Relaxed point defects in MgPTe3 (R-3)

Each is one defect in a periodic cell, named by the atoms that it adds and removes. Nearby atoms may have rearranged, and its site needn't be the most stable one. Unless it was free, the lattice is the bulk crystal's, which may come from another functional.

One interstitial H atom (HMg10P10Te30, charge +1), relaxed in r2SCAN+rVV10:
51
Lattice="0 -8.0494 -7.1205 10.4565 -6.0371 0 -3.4855 -10.0618 7.1205" pbc="T T T"
Te 9.35 -12.173 -5.452
Te 9.311 -15.992 -5.442
Te 5.692 -14.088 -5.415
Te 2.391 -12.141 -5.389
Te 5.818 -9.986 -5.424
Te 2.242 -8.088 -5.398
P 6.972 -16.064 -4.709
P 3.49 -10.07 -4.674
Mg 6.962 -12.067 -3.675
Mg 0.004 -12.031 -3.679
Mg 0.012 -8.065 -3.475
Mg 6.951 -8.049 -3.502
Mg 3.503 -14.065 -3.438
P 6.993 -16.062 -2.457
P 0.034 -4.039 -2.494
P 0.047 -16.049 -2.394
P 3.505 -10.071 -2.422
Te 8.158 -10.115 -1.756
Te 1.271 -6.022 -1.752
Te 8.249 -18.044 -1.742
Te 4.664 -16.156 -1.71
Te 1.091 -13.951 -1.689
Te 8.094 -13.994 -1.742
Te 4.774 -12.049 -1.703
Te 1.164 -10.132 -1.702
Te 4.623 -8.008 -1.703
Te 1.326 -18.01 -1.636
H -1.687 -15.021 0.137
Te 5.692 -18.124 1.649
Te -1.179 -14.088 1.622
Te 2.382 -16.116 1.695
Te 5.848 -14.004 1.748
Te 2.275 -12.04 1.711
Te 5.88 -10.094 1.703
Te 2.324 -7.95 1.74
Te -1.261 -6.038 1.732
Te -1.134 -10.083 1.794
P 6.89 -20.135 2.379
P 3.497 -14.054 2.434
P -0.007 -8.012 2.475
Mg 0.045 -16.17 3.485
Mg 6.874 -16.145 3.465
Mg 3.531 -10.024 3.473
Mg 6.963 -12.011 3.654
Mg 0.179 -11.899 3.716
P 3.485 -14.076 4.678
Te 1.123 -14.123 5.343
Te -2.321 -12.03 5.304
Te 4.693 -16.095 5.402
Te 4.592 -12.009 5.413
Te -2.311 -8.055 5.476

One interstitial H atom (HMg10P10Te30, charge -1), loosely relaxed in r2SCAN+rVV10:
51
Lattice="0 -8.0494 -7.1205 10.4565 -6.0371 0 -3.4855 -10.0618 7.1205" pbc="T T T"
Te 9.309 -16.032 -5.434
Te 5.741 -14.084 -5.408
Te 2.387 -12.15 -5.448
Te 9.299 -12.134 -5.399
Te 5.833 -10.041 -5.422
Te 2.245 -8.077 -5.441
P 6.973 -16.087 -4.701
P 3.487 -10.078 -4.731
Mg -0.02 -12.127 -3.724
Mg 6.963 -12.079 -3.615
Mg 6.974 -8.059 -3.563
Mg 3.455 -14.143 -3.534
Mg -0.002 -8.054 -3.521
P 3.492 -10.078 -2.483
P 0.01 -4.037 -2.472
P 6.996 -16.106 -2.449
Te 1.154 -10.125 -1.776
Te 4.61 -8.002 -1.782
Te 8.255 -18.094 -1.736
Te 4.656 -16.169 -1.728
P 0.012 -16.117 -1.656
Te 8.105 -14.038 -1.737
Te 1.16 -13.912 -1.726
Te 4.712 -12.077 -1.745
Te 8.13 -10.1 -1.74
Te 1.245 -6.039 -1.749
H 0.001 -16.112 -0.253
Te 5.834 -14.002 1.644
Te 5.738 -18.123 1.653
Te 2.37 -16.127 1.665
Te -1.168 -14.043 1.696
Te 2.243 -12.035 1.662
Te -1.082 -10.071 1.707
Te 5.86 -10.105 1.723
Te 2.273 -7.974 1.707
Te -1.224 -6.095 1.713
P 3.485 -14.039 2.345
P 6.944 -20.128 2.397
P -0.012 -8.044 2.702
Mg -0.004 -16.104 3.442
Mg 7.027 -16.085 3.385
Mg 3.46 -9.996 3.411
Mg 7.035 -12.074 3.587
Mg -0.009 -12.023 3.56
P 3.494 -14.077 4.593
Te 4.724 -16.088 5.293
Te 1.158 -14.149 5.328
Te -2.374 -12.021 5.343
Te 4.599 -12.015 5.324
Te 1.339 -10.178 5.404
Te -2.47 -8.139 5.405

One interstitial H atom (HMg10P10Te30, atomic moments summing to 0.6 μB), relaxed in r2SCAN+rVV10:
51
Lattice="0 -8.0494 -7.1205 10.4565 -6.0371 0 -3.4855 -10.0618 7.1205" pbc="T T T"
Te 9.31 -16.019 -5.428
Te 5.723 -14.074 -5.422
Te 2.367 -12.121 -5.424
Te 9.281 -12.113 -5.396
Te 5.814 -9.965 -5.404
Te 2.212 -8.063 -5.427
P 6.971 -16.067 -4.706
P 3.466 -10.047 -4.706
Mg -0.01 -12.048 -3.676
Mg 6.958 -12.039 -3.624
Mg 3.501 -14.082 -3.523
Mg -0.017 -8.018 -3.516
Mg 6.975 -8.065 -3.418
P 6.991 -16.076 -2.455
P 3.466 -10.056 -2.455
P -0.042 -4.033 -2.512
Te 1.134 -13.991 -1.772
Te 1.255 -6 -1.788
Te 8.221 -18.076 -1.733
Te 4.658 -16.115 -1.718
Te 8.093 -14.015 -1.728
Te 4.701 -12.054 -1.73
Te 1.131 -10.109 -1.735
Te 8.105 -10.129 -1.66
Te 4.566 -7.982 -1.731
Te 1.289 -18.01 -1.635
H -1.618 -15.035 0.424
Te -0.772 -14.041 1.52
Te 5.647 -18.132 1.733
Te 2.473 -16.171 1.73
Te 5.841 -13.985 1.72
Te 5.845 -10.087 1.722
Te 2.33 -8.007 1.706
Te -1.241 -6.052 1.699
Te 2.293 -12.021 1.768
Te -1.117 -10.136 1.754
P 6.948 -20.113 2.398
P 3.507 -14.062 2.443
P -0.006 -8.047 2.432
Mg 0.033 -16.117 3.419
Mg 6.908 -16.134 3.44
Mg 3.527 -10.025 3.528
Mg 6.968 -12.036 3.631
Mg 0.123 -11.908 3.76
P 3.501 -14.073 4.69
P 0.012 -8.017 4.68
Te -2.382 -12.032 5.326
Te 4.728 -16.068 5.428
Te 1.134 -14.139 5.355
Te 4.61 -12.01 5.424
Te -2.35 -8.111 5.366
